Relaxed point defects in STeCd2 (Pna21)

Each is one defect in a periodic cell, named by the atoms that it adds and removes. Nearby atoms may have rearranged, and its site needn't be the most stable one. Unless it was free, the lattice is the bulk crystal's, which may come from another functional.

One S vacancy (Cd24S11Te12, charge +2), relaxed in r2SCAN:
47
Lattice="-7.6095 0 7.1791 0 -8.7678 7.1791 7.6095 8.7678 7.1791" pbc="T T T"
Cd 0.507 0.974 3.337
S -0.612 -1.2 3.733
Cd 3.323 5.356 6.146
Cd -1.134 -5.055 6.216
Cd -3.862 1.221 6.214
Cd -0.477 -1.07 6.318
Cd 3.021 1.249 6.426
Cd -0.722 3.232 6.448
S 0.558 1.115 7.132
Te -3.146 -1.21 7.243
S 4.377 3.283 7.157
Te 0.783 -3.398 7.266
Cd -3.358 -5.355 9.705
Cd 0.526 0.977 9.697
Cd 4.293 3.426 9.687
Cd -3.252 3.478 9.778
Cd 4.551 -1.23 9.904
Cd 0.813 5.554 9.933
Cd -6.795 -3.117 10.028
Cd 4.613 7.523 10.01
Cd 0.831 -3.123 10.094
Cd -2.962 -1.252 10.077
Te -4.499 -7.718 10.732
S -4.371 -3.276 10.737
Te 3.15 1.074 10.723
Te 6.941 3.324 10.718
S 3.237 5.496 10.721
Te -0.742 -5.388 10.775
S 3.263 -3.253 10.784
S -0.533 -1.091 10.771
Te -4.389 1.094 10.758
Te -0.639 3.293 10.79
Cd -0.868 7.265 13.059
Cd 3.17 5.342 13.227
Cd -4.263 -3.424 13.253
Cd -0.518 -0.937 13.322
Cd 2.933 1.246 13.497
Cd -0.805 3.094 13.599
Te 0.717 -3.259 14.319
Te -3.156 -1.073 14.293
S 4.243 3.293 14.346
S -3.162 -5.415 14.4
Te 4.424 -1.004 14.39
S 0.561 1.104 14.402
Te 0.643 5.428 14.399
Cd 0.46 0.944 16.938
S -0.599 -1.182 17.814

One S vacancy (Cd24S11Te12, charge -2), relaxed in r2SCAN:
47
Lattice="-7.6095 0 7.1791 0 -8.7678 7.1791 7.6095 8.7678 7.1791" pbc="T T T"
Cd 0.896 0.965 2.079
S -0.472 -0.938 3.508
Cd -0.435 -1.113 6.075
Cd 3.248 5.342 6.14
Cd -0.865 -6.246 6.277
Cd -0.825 3.025 6.326
Cd 3.057 1.221 6.526
Cd -5.102 1.145 7.004
Te 0.539 -3.621 7.088
Te -3.057 -1.038 7.161
S 0.586 1.02 7.192
S 4.39 3.311 7.207
Cd -3.222 3.403 9.709
Cd -3.323 -5.445 9.797
Cd -6.799 -2.995 9.826
Cd 0.557 0.941 9.755
Cd 4.357 3.502 9.764
Cd 0.772 -3.281 9.91
Cd -2.938 -1.252 9.985
Cd 4.631 -1.264 9.997
Cd 0.847 5.675 10.016
Cd 4.615 7.68 10.12
Te 7.007 3.452 10.648
Te -0.596 -5.66 10.671
S -4.362 -3.28 10.736
S 3.235 -3.309 10.752
S -0.478 -1.184 10.768
Te 3.199 1.087 10.783
Te -0.586 3.328 10.787
S 3.279 5.549 10.824
Te -4.289 1.071 10.933
Te -4.567 -7.674 11.094
Cd -4.409 -3.562 13.307
Cd -0.533 -0.981 13.34
Cd 6.946 -0.195 13.279
Cd 3.27 5.378 13.425
Cd 2.959 1.218 13.639
Cd -0.738 3.359 13.648
Te 0.576 5.846 14.176
S -3.24 -5.591 14.345
Te 0.61 -3.383 14.347
S 0.485 1.168 14.331
Te -3.185 -1.189 14.352
S 4.284 3.262 14.401
Te 4.368 -1.101 14.45
Cd 0.545 1.022 16.911
S -0.557 -1.08 17.909

One S vacancy (Cd24S11Te12, charge +1, atomic moments summing to 0.3 μB), relaxed in r2SCAN:
47
Lattice="-7.6095 0 7.1791 0 -8.7678 7.1791 7.6095 8.7678 7.1791" pbc="T T T"
Cd 0.469 0.929 2.386
S -0.564 -1.098 3.616
Cd -0.465 -1.037 6.187
Cd 3.368 5.407 6.175
Cd 2.989 1.268 6.349
Cd -0.96 -5.452 6.401
Cd -4.217 1.183 6.43
Cd -0.73 3.144 6.365
Te -3.093 -1.2 7.231
S 0.569 1.089 7.158
S 4.372 3.278 7.163
Te 0.7 -3.387 7.256
Cd 0.533 0.965 9.703
Cd 4.336 3.424 9.72
Cd -3.358 -5.364 9.767
Cd -3.268 3.449 9.782
Cd 4.603 -1.237 9.94
Cd -6.837 -3.126 10.045
Cd 0.793 5.616 9.964
Cd 0.797 -3.175 10.106
Cd -3 -1.22 10.079
Cd 4.605 7.55 10.101
Te -0.694 -5.513 10.711
Te -4.524 1.082 10.682
Te 3.152 1.067 10.73
S 3.233 5.485 10.75
Te -4.527 -7.704 10.841
S -4.388 -3.27 10.769
S 3.255 -3.253 10.791
S -0.551 -1.11 10.765
Te -0.637 3.303 10.76
Te 6.951 3.296 10.801
Cd -4.31 -3.45 13.296
Cd -0.524 -0.946 13.318
Cd 3.219 5.311 13.279
Cd -0.569 7.786 13.338
Cd 2.948 1.223 13.522
Cd -0.805 3.171 13.567
Te 0.697 -3.294 14.316
Te -3.168 -1.067 14.306
S -3.164 -5.458 14.386
Te 4.475 -0.995 14.444
S 0.536 1.134 14.371
S 4.282 3.256 14.388
Te 0.65 5.495 14.388
Cd 0.472 0.93 16.908
S -0.579 -1.129 17.968

One Te vacancy (Cd24S12Te11, charge +2), relaxed in r2SCAN:
47
Lattice="-7.6095 0 7.1791 0 -8.7678 7.1791 7.6095 8.7678 7.1791" pbc="T T T"
Cd 0.55 0.975 2.511
S -0.573 -1.092 3.537
Cd -0.797 -0.469 5.921
Cd -1.104 -6.142 6.201
Cd 3.392 5.326 6.184
Cd -4.588 1.181 6.342
Cd 2.98 1.26 6.351
Cd -0.787 3.178 6.462
Te -3.139 -1.151 7.169
S 0.573 1.138 7.216
S 4.374 3.227 7.183
Cd -3.313 -5.363 9.692
Cd 4.308 3.422 9.721
Cd 0.534 0.993 9.788
Cd -3.275 3.409 9.752
Cd 4.588 7.524 9.925
Cd -6.778 -3.108 10.019
Cd -2.98 -1.212 9.989
Cd 0.797 5.641 9.958
Cd 4.624 -1.223 10.072
Te -4.456 -7.708 10.731
S -4.334 -3.27 10.734
Te -4.466 1.063 10.741
S 3.235 5.501 10.704
Te -0.688 -5.479 10.755
S 3.286 -3.29 10.795
Cd 0.803 -3.141 10.789
S -0.586 -1.064 10.825
Te 3.155 1.075 10.775
Te -0.651 3.343 10.758
Te 6.957 3.368 10.771
Cd -3.767 -3.449 13.148
Cd 3.27 5.307 13.223
Cd -0.473 7.716 13.319
Cd -0.629 -0.88 13.404
Cd 2.908 1.198 13.581
Cd -0.809 3.174 13.574
S -7.014 -7.689 14.331
Te 0.677 -3.259 14.277
Te 4.488 -1.045 14.308
S 4.306 3.246 14.333
S -3.266 -5.546 14.368
Te -3.265 -1.078 14.42
S 0.515 1.141 14.389
Te 0.705 5.423 14.394
Cd 0.507 0.985 16.934
S -0.544 -1.108 17.944

One Te vacancy (Cd24S12Te11, charge -2), relaxed in r2SCAN:
47
Lattice="-7.6095 0 7.1791 0 -8.7678 7.1791 7.6095 8.7678 7.1791" pbc="T T T"
Cd 0.471 1.048 2.524
S -0.521 -1.102 3.608
Cd -0.645 -2.015 6.127
Cd 3.35 5.349 6.136
Cd -0.774 3.002 6.33
Cd -0.816 -4.791 6.407
Cd 2.889 1.179 6.447
S 0.502 -7.314 7.135
S 0.45 0.85 7.075
Te -3.183 -1.04 7.248
S 4.344 3.229 7.177
Cd 1.09 -3.194 9.311
Cd 0.499 0.856 9.611
Cd -3.221 3.396 9.727
Cd 4.362 3.418 9.743
Cd -3.34 -5.213 9.862
Cd -6.762 -3.133 9.964
Cd 4.692 -1.218 9.962
Cd 0.832 5.603 9.989
Cd 4.673 7.559 10.012
Cd -3.057 -1.351 10.107
S -0.498 -1.298 10.584
Te -0.597 -5.289 10.667
Te 7 3.272 10.72
Te -4.422 -7.685 10.812
S 3.391 -3.27 10.796
Te -4.475 1.069 10.776
Te 3.141 1.059 10.751
Te -0.578 3.234 10.762
S 3.279 5.505 10.784
S -4.477 -3.269 11.083
Cd -0.481 -1.086 13.137
Cd 3.226 5.391 13.377
Cd 3.014 1.308 13.588
Cd -0.811 3.126 13.6
Cd -4.643 -7.47 13.675
Cd -4.927 -3.358 14.176
S -3.229 -5.429 14.342
Te 0.691 -3.392 14.338
Te -3.094 -1.08 14.299
S 0.546 1.039 14.28
Te 0.56 5.549 14.306
Te 4.477 -1.021 14.355
S 4.312 3.34 14.441
Cd 0.584 0.952 16.848
S -0.483 -1.1 17.965
Cd -0.479 -0.701 20.533

One Te vacancy (Cd24S12Te11, charge +1, atomic moments summing to 0.4 μB), relaxed in r2SCAN:
47
Lattice="-7.6095 0 7.1791 0 -8.7678 7.1791 7.6095 8.7678 7.1791" pbc="T T T"
Cd 0.573 0.938 2.565
S -0.533 -1.119 3.602
Cd -0.188 -1.144 6.157
Cd 3.353 5.351 6.154
Cd -1.007 -6.094 6.28
Cd -4.453 1.153 6.396
Cd 2.96 1.296 6.415
Cd -0.922 3.171 6.368
S 0.512 1.131 7.137
Te -2.901 -1.161 7.161
S 4.385 3.278 7.191
Cd -3.296 3.418 9.643
Cd 0.527 1.022 9.69
Cd 4.321 3.438 9.743
Cd -3.351 -5.322 9.768
Cd -6.78 -3.082 9.931
Cd 0.803 5.653 9.939
Cd -3.027 -1.26 9.992
Cd 4.608 -1.17 10.015
Cd 4.647 7.528 9.98
Cd 0.806 -3.103 10.605
Te -0.678 -5.459 10.685
Te -0.68 3.354 10.711
S 3.238 5.519 10.732
Te -4.446 -7.721 10.754
S -4.407 -3.258 10.802
S 3.29 -3.268 10.758
S -0.588 -1.038 10.782
Te -4.429 1.086 10.762
Te 3.125 1.103 10.793
Te 6.966 3.373 10.799
Cd 3.349 5.368 13.277
Cd -0.47 7.739 13.306
Cd -4.672 -3.27 13.372
Cd -0.604 -0.94 13.364
Cd -0.812 3.144 13.534
Cd 2.938 1.225 13.614
S -3.404 -5.382 14.274
Te 0.652 -3.316 14.27
Te 4.499 -1.046 14.335
Te 0.719 5.409 14.32
S -6.941 -7.725 14.354
Te -3.254 -1.056 14.376
S 0.514 1.116 14.378
S 4.351 3.258 14.374
Cd 0.517 1.004 16.935
S -0.556 -1.093 17.923

One Te vacancy (Cd24S12Te11, charge -1, atomic moments summing to 0.5 μB), relaxed in r2SCAN:
47
Lattice="-7.6095 0 7.1791 0 -8.7678 7.1791 7.6095 8.7678 7.1791" pbc="T T T"
Cd 0.489 0.987 2.632
S -0.555 -1.116 3.623
Cd 3.289 5.352 6.101
Cd -1.017 -6.101 6.294
Cd 0.011 -1.339 6.25
Cd -4.432 1.219 6.45
Cd 2.966 1.253 6.444
Cd -0.991 3.177 6.353
S 0.493 1.141 7.13
Te -2.851 -1.104 7.162
S 4.381 3.299 7.191
Cd 0.953 -3.145 9.448
Cd 0.478 0.95 9.682
Cd -3.337 3.449 9.656
Cd 4.328 3.439 9.747
Cd -3.3 -5.23 9.87
Cd -6.686 -3.031 10.02
Cd -3.023 -1.311 10.02
Cd 4.647 -1.207 9.957
Cd 0.807 5.618 9.963
Cd 4.652 7.559 9.99
S -0.506 -1.21 10.641
Te -0.6 -5.341 10.685
Te -0.682 3.312 10.737
Te -4.44 -7.684 10.775
S 3.286 -3.232 10.755
Te -4.445 1.076 10.764
Te 3.132 1.089 10.769
Te 6.983 3.365 10.8
S 3.251 5.524 10.764
S -4.391 -3.242 11.002
Cd -0.534 -1.045 13.199
Cd 3.388 5.429 13.326
Cd -0.466 7.722 13.352
Cd 2.948 1.259 13.595
Cd -0.809 3.122 13.553
Cd -5.332 -3.06 13.942
S -3.464 -5.289 14.292
Te 0.656 -3.353 14.325
Te -3.167 -1.082 14.32
Te 4.477 -1.047 14.337
S 0.516 1.059 14.342
S -6.952 -7.726 14.384
S 4.356 3.28 14.418
Te 0.736 5.39 14.374
Cd 0.537 0.983 16.919
S -0.526 -1.105 17.962

One Te vacancy (Cd24S12Te11, charge -3, atomic moments summing to 0.5 μB), relaxed in r2SCAN:
47
Lattice="-7.6095 0 7.1791 0 -8.7678 7.1791 7.6095 8.7678 7.1791" pbc="T T T"
Cd 0.468 1.007 2.52
S -0.539 -1.115 3.563
Cd -0.223 -2.045 6.134
Cd 3.337 5.353 6.158
Cd 2.909 1.181 6.445
Cd -0.882 2.993 6.362
Cd -4.558 1.243 6.524
Cd -0.741 -4.825 6.645
S 0.569 -7.4 7.142
Te -2.981 -1.075 7.145
S 0.471 0.903 7.093
S 4.359 3.239 7.189
Cd 1.03 -3.286 9.34
Cd 0.495 0.847 9.623
Cd -3.286 3.431 9.693
Cd -3.351 -5.228 9.821
Cd 4.39 3.424 9.759
Cd -6.773 -3.144 9.961
Cd -3.038 -1.339 9.999
Cd 4.669 -1.221 9.975
Cd 0.812 5.609 9.976
Cd 4.654 7.576 10.013
S -0.506 -1.291 10.605
Te -0.639 -5.364 10.723
Te -0.622 3.242 10.733
Te -4.455 -7.684 10.811
S 3.372 -3.256 10.828
Te -4.463 1.063 10.762
Te 3.13 1.072 10.754
Te 6.988 3.295 10.811
S 3.259 5.507 10.764
S -4.447 -3.247 10.982
Cd -0.503 -1.081 13.15
Cd 3.287 5.411 13.366
Cd 2.969 1.298 13.589
Cd -0.81 3.136 13.572
Cd -5.146 -3.166 14.075
S -3.335 -5.347 14.326
Te 0.666 -3.398 14.332
Te -3.088 -1.072 14.325
S 0.511 1.046 14.295
Te 0.604 5.528 14.288
Te 4.469 -1.016 14.35
S 4.261 3.312 14.425
Cd 0.538 1.005 16.871
S -0.501 -1.094 17.962
Cd -0.472 -0.743 20.537

One Cd vacancy (Cd23S12Te12, charge -1, atomic moments summing to 0.6 μB), relaxed in r2SCAN:
47
Lattice="-7.6095 0 7.1791 0 -8.7678 7.1791 7.6095 8.7678 7.1791" pbc="T T T"
Cd 0.483 1.017 2.585
S -0.559 -1.097 3.652
Cd 3.325 5.321 6.005
Cd -0.486 -1.09 6.26
Cd -0.728 3.204 6.31
Cd -0.752 -5.535 6.445
Cd 3.003 1.208 6.409
Cd -4.584 1.234 6.457
S 0.547 1.11 7.141
Te -3.157 -1.099 7.223
S 4.363 3.267 7.172
Te 0.661 -3.372 7.532
Cd -3.287 -5.274 9.719
Cd 0.453 0.829 9.722
Cd 4.286 3.409 9.729
Cd -3.284 3.507 9.749
Cd -6.824 -3.123 9.993
Cd 4.594 -1.324 10.028
Cd 0.784 5.608 9.972
Cd 4.621 7.542 10.015
Cd -2.964 -1.209 10.095
Te -0.605 -5.272 10.593
S 3.178 -3.27 10.705
S -0.548 -1.239 10.708
Te 3.128 1.042 10.735
Te -0.629 3.266 10.736
Te -4.429 -7.655 10.781
S -4.416 -3.258 10.833
Te -4.478 1.105 10.753
Te 6.93 3.324 10.78
S 3.237 5.503 10.761
Cd -0.529 -0.968 13.187
Cd 3.28 5.34 13.32
Cd -0.525 7.821 13.317
Cd -4.405 -3.455 13.414
Cd 2.991 1.22 13.559
Cd -0.816 3.122 13.553
S -3.17 -5.505 14.336
Te 0.711 -3.277 14.334
S 0.549 1.089 14.349
S 4.359 3.26 14.338
Te 0.641 5.448 14.347
S -7.042 -7.653 14.358
Te -3.131 -1.093 14.358
Te 4.462 -1.089 14.362
Cd 0.53 0.988 16.905
S -0.537 -1.098 17.936

One interstitial S atom (Cd24S13Te12, charge -2), loosely relaxed in r2SCAN:
49
Lattice="-7.6095 0 7.1791 0 -8.7678 7.1791 7.6095 8.7678 7.1791" pbc="T T T"
Cd 0.395 1.004 2.623
S -0.639 -1.098 3.647
Cd 3.283 5.261 6.128
Cd -0.626 -0.783 6.256
Cd 3.263 1.193 6.389
Cd -0.762 -5.632 6.469
Cd -4.405 1.306 6.635
Cd -1.002 2.98 6.609
Te -3.329 -1.378 6.923
S 0.9 1.085 7.061
Te 0.518 -3.216 7.211
S 4.451 3.278 7.231
S -2.032 1.315 8.333
Cd 0.267 1.03 9.582
Cd -3.225 3.318 9.551
Cd -2.926 -0.96 9.736
Cd -3.348 -5.28 9.801
Cd 4.286 3.309 9.765
Cd 0.817 -3.19 10.042
Cd -6.858 -3.073 10.005
Cd 0.759 5.653 10.006
Cd 4.556 -1.248 10.075
Cd 4.54 7.543 10.071
S -4.389 -3.088 10.585
S 3.212 5.422 10.687
S 3.27 -3.363 10.762
S -0.545 -1.156 10.787
Te 2.995 1.017 10.766
Te -4.599 1.09 10.804
Te 6.931 3.332 10.807
Te -4.47 -7.661 10.873
Te -0.743 -5.434 10.898
Te -0.638 3.425 10.938
Cd -4.572 -3.072 13.099
Cd 3.228 5.032 13.216
Cd -0.446 -1.074 13.321
Cd -0.478 7.824 13.373
Cd 3.008 1.112 13.586
Cd -0.733 3.117 13.687
S -3.561 -5.063 14.145
S -6.994 -7.653 14.415
Te 0.658 -3.449 14.373
Te 4.48 -1.166 14.391
Te -3.026 -1.1 14.421
S 0.583 1.034 14.415
S 4.377 3.109 14.413
Te 0.664 5.444 14.385
Cd 0.546 0.992 16.975
S -0.583 -1.069 17.99

One interstitial S atom (Cd24S13Te12, charge -1, atomic moments summing to 0.6 μB), relaxed in r2SCAN:
49
Lattice="-7.6095 0 7.1791 0 -8.7678 7.1791 7.6095 8.7678 7.1791" pbc="T T T"
Cd 0.351 0.992 2.593
S -0.645 -1.122 3.626
Cd 3.273 5.28 6.112
Cd -0.501 -0.822 6.203
Cd -0.828 -5.583 6.432
Cd 3.304 1.237 6.368
Cd -0.939 2.89 6.643
Te -3.244 -1.06 7.055
S 0.944 1.07 7.071
S 0.484 -7.643 7.205
Te 0.541 -3.248 7.236
S 4.478 3.318 7.217
S -1.886 1.19 8.542
Cd 0.454 0.904 9.646
Cd -3.318 3.276 9.583
Cd -3.328 -5.267 9.782
Cd 4.298 3.384 9.757
Cd -6.848 -3.087 9.988
Cd 4.552 -1.269 10.038
Cd -2.925 -1.037 9.962
Cd 0.774 5.643 9.994
Cd 4.553 7.55 10.015
Cd 0.803 -3.256 10.078
S -4.4 -3.13 10.651
S 3.22 5.481 10.739
Te -4.509 -7.664 10.751
S 3.264 -3.368 10.75
Te -4.652 1.062 10.79
Te 3.087 1.051 10.776
Te 6.934 3.342 10.785
Te -0.664 3.368 10.83
Te -0.761 -5.48 10.922
S -0.508 -1.219 10.856
Cd -4.519 -3.198 13.184
Cd 3.265 5.277 13.277
Cd -0.431 -1.11 13.384
Cd -4.685 -7.411 13.589
Cd 2.991 1.216 13.595
Cd -0.724 3.141 13.616
S -3.498 -5.244 14.179
Te 0.665 -3.498 14.381
Te -3.049 -1.115 14.394
Te 4.415 -1.111 14.36
S 0.56 1.057 14.372
S 4.336 3.257 14.389
Te 0.664 5.493 14.352
Cd 0.479 0.987 16.92
S -0.593 -1.093 17.95
Cd -0.566 -0.946 20.501

One interstitial Te atom (Cd24S12Te13, charge -2), relaxed in r2SCAN:
49
Lattice="-7.6095 0 7.1791 0 -8.7678 7.1791 7.6095 8.7678 7.1791" pbc="T T T"
Cd 0.493 0.929 2.594
S -0.558 -1.173 3.669
Cd 3.92 5.448 5.976
Cd -0.553 -1.08 6.243
Cd -4.788 0.903 6.381
Cd -0.747 -5.613 6.518
Cd 2.606 2.138 6.499
Cd -1.177 3.059 6.498
Te 1.471 4.706 6.962
S 0.44 -7.77 7.217
S 4.887 3.432 7.215
Te -3.179 -1.211 7.293
S 0.212 1.069 7.259
Te 0.691 -3.338 7.374
Cd -3.371 3.454 9.569
Cd 4.397 3.465 9.686
Cd 0.823 5.417 9.677
Cd -3.325 -5.288 9.827
Cd 0.479 0.955 9.781
Cd 4.636 7.475 10.019
Cd -6.774 -3.181 10.073
Cd -3.088 -1.113 10.145
Cd 0.768 -3.152 10.271
Te -4.444 -7.751 10.745
S 3.291 -3.192 10.688
Te 3.167 1.115 10.75
Te -4.556 1.232 10.84
Te -0.714 3.285 10.806
S 3.24 5.474 10.768
Te -0.726 -5.506 10.852
S -4.366 -3.225 10.921
S -0.63 -1.096 10.915
Te 7.002 3.261 10.862
Cd -0.46 7.7 13.186
Cd 3.359 5.259 13.298
Cd -1.036 -0.802 13.434
Cd -4.243 -3.194 13.526
Cd 3.049 1.223 13.53
Cd -0.413 3.04 13.599
Te -3.756 -0.277 14.224
S -3.679 -5.788 14.268
Te 4.614 -0.952 14.396
S 0.656 0.889 14.394
S 4.389 3.233 14.438
Te 0.786 5.463 14.414
Te -1.715 -3.113 14.867
Cd -2.991 -1.214 16.825
Cd 0.527 0.896 16.952
S -0.513 -1.237 17.853

One interstitial Te atom (Cd24S12Te13, charge -1, atomic moments summing to 0.6 μB), loosely relaxed in r2SCAN:
49
Lattice="-7.6095 0 7.1791 0 -8.7678 7.1791 7.6095 8.7678 7.1791" pbc="T T T"
Cd 0.456 0.991 2.643
S -0.607 -1.136 3.599
Cd 3.727 5.306 5.974
Cd -0.686 -1.134 6.153
Cd -0.857 -5.634 6.403
Cd -4.756 1.179 6.428
Cd 2.643 1.704 6.351
Cd -0.982 3.118 6.497
S 4.796 3.19 7.081
S 0.24 0.946 7.155
S 0.462 -7.639 7.269
Te 0.588 -3.37 7.252
Te -3.265 -1.076 7.268
Te 1.693 4.217 7.488
Cd 4.173 3.463 9.545
Cd 0.511 0.951 9.677
Cd -3.289 3.479 9.672
Cd -3.312 -5.312 9.792
Cd -6.843 -3.179 10.043
Cd 4.563 7.535 10.033
Cd 0.78 -3.129 10.078
Cd -3.068 -1.178 10.093
Cd 0.767 5.628 10.109
S 3.278 -3.187 10.68
Te 3.154 1.066 10.71
Te -4.488 -7.685 10.792
S -4.404 -3.251 10.826
S -0.605 -1.095 10.806
Te -4.524 1.179 10.768
Te -0.672 3.247 10.811
Te 6.829 3.334 10.773
S 3.234 5.509 10.835
Te -0.702 -5.416 10.869
Cd -0.814 -0.763 13.304
Cd -4.368 -3.301 13.401
Cd 3.321 5.326 13.365
Cd -0.551 7.833 13.398
Cd 3.048 1.208 13.508
Cd -0.435 3.091 13.593
Te -3.588 -0.68 14.191
S -3.488 -5.535 14.32
Te 4.45 -1.068 14.4
S 0.672 0.978 14.413
S 4.333 3.242 14.414
Te 0.715 5.515 14.398
Te -1.007 -2.974 14.957
Cd -2.922 -1.213 16.925
Cd 0.483 1.012 16.975
S -0.58 -1.034 18.062

One interstitial Cd atom (Cd25S12Te12, charge +2), relaxed in r2SCAN:
49
Lattice="-7.6095 0 7.1791 0 -8.7678 7.1791 7.6095 8.7678 7.1791" pbc="T T T"
Cd 0.531 0.914 2.542
S -0.565 -1.146 3.547
Cd -0.613 -0.945 6.052
Cd 3.326 5.317 6.142
Cd 3.083 1.299 6.303
Cd -0.866 -5.755 6.388
Cd -4.59 1.176 6.376
Cd -0.815 3.153 6.421
Te 0.718 -3.252 7.21
Te -3.146 -1.119 7.186
S 0.622 1.048 7.22
S 4.385 3.257 7.201
Cd 1.984 -0.943 8.471
Cd -3.326 -5.405 9.69
Cd -3.347 3.389 9.717
Cd 4.317 3.354 9.744
Cd 0.29 1.152 9.866
Cd -6.787 -3.157 9.987
Cd -2.988 -1.304 9.991
Cd 0.881 5.654 9.995
Cd 4.61 7.481 9.959
Cd 0.736 -3.298 10.15
S -4.352 -3.328 10.742
Te 3.091 0.924 10.685
Te -4.449 1.008 10.73
Te -4.435 -7.753 10.754
Te -0.709 -5.56 10.792
S 3.229 -3.291 10.758
S -0.542 -1.123 10.76
Te 6.944 3.321 10.799
Te -0.744 3.471 10.83
S 3.28 5.433 10.756
Cd -4.25 -3.538 13.253
Cd -0.312 -0.977 13.297
Cd 3.309 5.309 13.298
Cd -0.471 7.795 13.368
Cd 2.987 1.159 13.597
Cd -0.783 3.175 13.648
Te -3.068 -1.141 14.336
Te 4.486 -1.103 14.32
S 4.346 3.213 14.319
S -7.01 -7.645 14.368
S -3.23 -5.569 14.366
Te 0.693 -3.357 14.359
S 0.561 1.121 14.37
Te 0.706 5.449 14.365
Cd 0.553 1.003 16.938
Cd -2.817 -1.364 17.245
S -0.462 -1.099 17.983

One interstitial Cd atom (Cd25S12Te12, charge +1, atomic moments summing to 0.6 μB), relaxed in r2SCAN:
49
Lattice="-7.6095 0 7.1791 0 -8.7678 7.1791 7.6095 8.7678 7.1791" pbc="T T T"
Cd 0.511 0.934 2.547
S -0.554 -1.139 3.576
Cd -0.568 -0.978 6.107
Cd 3.326 5.301 6.143
Cd -0.86 -5.767 6.346
Cd 3.048 1.273 6.331
Cd -4.604 1.186 6.395
Cd -0.824 3.161 6.399
Te 0.634 -3.415 7.113
Te -3.144 -1.109 7.193
S 0.577 1.108 7.181
S 4.391 3.239 7.194
Cd 1.955 -1.003 8.455
Cd -3.306 -5.381 9.723
Cd -3.316 3.39 9.726
Cd 4.324 3.395 9.741
Cd 0.409 1.091 9.854
Cd -6.795 -3.163 9.998
Cd 0.768 -3.24 10.038
Cd -2.997 -1.285 10.01
Cd 0.858 5.637 9.995
Cd 4.626 7.498 9.979
Cd 4.708 -1.285 10.055
Te -4.465 1.026 10.736
Te 6.955 3.289 10.739
Te -4.438 -7.74 10.764
Te -0.681 -5.504 10.771
S -4.361 -3.312 10.762
S 3.25 -3.303 10.769
S -0.566 -1.128 10.77
Te 3.156 1.044 10.796
Te -0.707 3.408 10.815
S 3.272 5.465 10.765
Cd -4.288 -3.501 13.289
Cd -0.34 -0.991 13.294
Cd 3.315 5.312 13.308
Cd -0.486 7.762 13.347
Cd 3.024 1.194 13.637
Cd -0.776 3.146 13.636
Te -3.035 -1.113 14.317
Te 4.485 -1.116 14.342
S -7.032 -7.691 14.361
S -3.245 -5.548 14.365
Te 0.699 -3.362 14.363
S 0.583 1.104 14.363
S 4.364 3.24 14.359
Te 0.704 5.431 14.367
Cd 0.551 0.961 16.917
S -0.503 -1.119 17.966

S in place of one Cd atom (Cd23S13Te12, charge +2), relaxed in r2SCAN:
48
Lattice="-7.6095 0 7.1791 0 -8.7678 7.1791 7.6095 8.7678 7.1791" pbc="T T T"
S 0.59 1.198 2.312
S -0.528 -1.198 3.68
Cd 3.331 5.386 6.149
Cd -0.523 -1.046 6.175
Cd -0.928 -5.416 6.372
Cd -4.34 1.257 6.401
Cd 2.936 1.273 6.437
Cd -0.682 3.092 6.441
S 4.351 3.274 7.145
Te 0.746 -3.351 7.214
Te -3.166 -1.143 7.177
S 0.543 1.034 7.204
S 0.707 -7.436 7.48
Cd -3.321 -5.427 9.735
Cd 4.282 3.421 9.702
Cd -3.279 3.568 9.665
Cd 0.496 0.936 9.764
Cd 4.607 -1.157 9.936
Cd 0.866 -3.003 10.005
Cd -3.078 -1.283 9.967
Cd 0.761 5.55 9.963
Cd -6.832 -3.207 10.072
Cd 4.685 7.47 10.102
Te -0.542 -5.468 10.694
Te -4.611 1.195 10.658
S 3.196 5.473 10.74
Te -4.464 -7.75 10.81
S -4.351 -3.336 10.752
S 3.272 -3.194 10.771
S -0.659 -1.115 10.777
Te 3.116 1.081 10.765
Te 6.913 3.237 10.78
Te -0.725 3.256 10.787
Cd -0.703 7.505 13.246
Cd -4.271 -3.394 13.282
Cd -0.509 -0.945 13.329
Cd 3.237 5.301 13.265
Cd 2.977 1.23 13.568
Cd -0.806 3.122 13.62
S -3.134 -5.433 14.31
Te 0.675 -3.317 14.297
Te -3.161 -1.013 14.275
S 0.565 1.102 14.383
S 4.325 3.263 14.38
Te 0.676 5.412 14.412
Te 4.443 -1.032 14.45
Cd 0.528 0.932 16.924
S -0.567 -1.155 17.914

Cd in place of one S atom (Cd25S11Te12, charge +4), relaxed in r2SCAN:
48
Lattice="-7.6095 0 7.1791 0 -8.7678 7.1791 7.6095 8.7678 7.1791" pbc="T T T"
Cd 0.398 0.835 3.556
S -0.607 -1.364 3.832
Cd -1.244 -5.23 6.056
Cd 3.279 5.386 6.103
Cd -3.844 1.185 6.169
Cd -0.572 -1.121 6.384
Cd 2.965 1.327 6.402
Cd -0.78 3.199 6.506
S 0.514 1.058 7.08
S 4.347 3.311 7.078
Te -3.206 -1.266 7.216
Te 0.723 -3.649 7.291
Cd 1.995 -5.479 9.058
Cd -3.397 -5.389 9.623
Cd 0.607 0.933 9.638
Cd 4.277 3.404 9.616
Cd 4.532 -1.233 9.778
Cd -2.777 3.663 9.865
Cd 0.896 5.615 9.856
Cd -6.78 -3.189 9.954
Cd -3.051 -1.261 10.005
Cd 4.653 7.501 9.977
Cd 0.667 -2.981 10.228
Te -4.44 1.211 10.642
Te 6.943 3.269 10.603
Te -4.467 -7.744 10.705
S -4.371 -3.304 10.695
S 3.199 -3.303 10.678
Te 3.189 1.037 10.686
S 3.28 5.482 10.669
Te -0.782 -5.437 10.796
S -0.655 -0.982 10.769
Te -0.345 3.27 10.875
Cd -0.922 7.276 12.983
Cd -4.308 -3.416 13.187
Cd 3.105 5.287 13.155
Cd -0.581 -0.915 13.34
Cd 2.892 1.197 13.46
Cd -0.8 3.109 13.689
Te -3.261 -1.041 14.167
Te 0.65 -3.277 14.251
S 4.18 3.26 14.29
Te 4.402 -1.02 14.363
S 0.541 1.082 14.393
Te 0.614 5.483 14.351
S -3.277 -5.42 14.467
Cd 0.482 0.872 16.924
S -0.642 -1.238 17.731
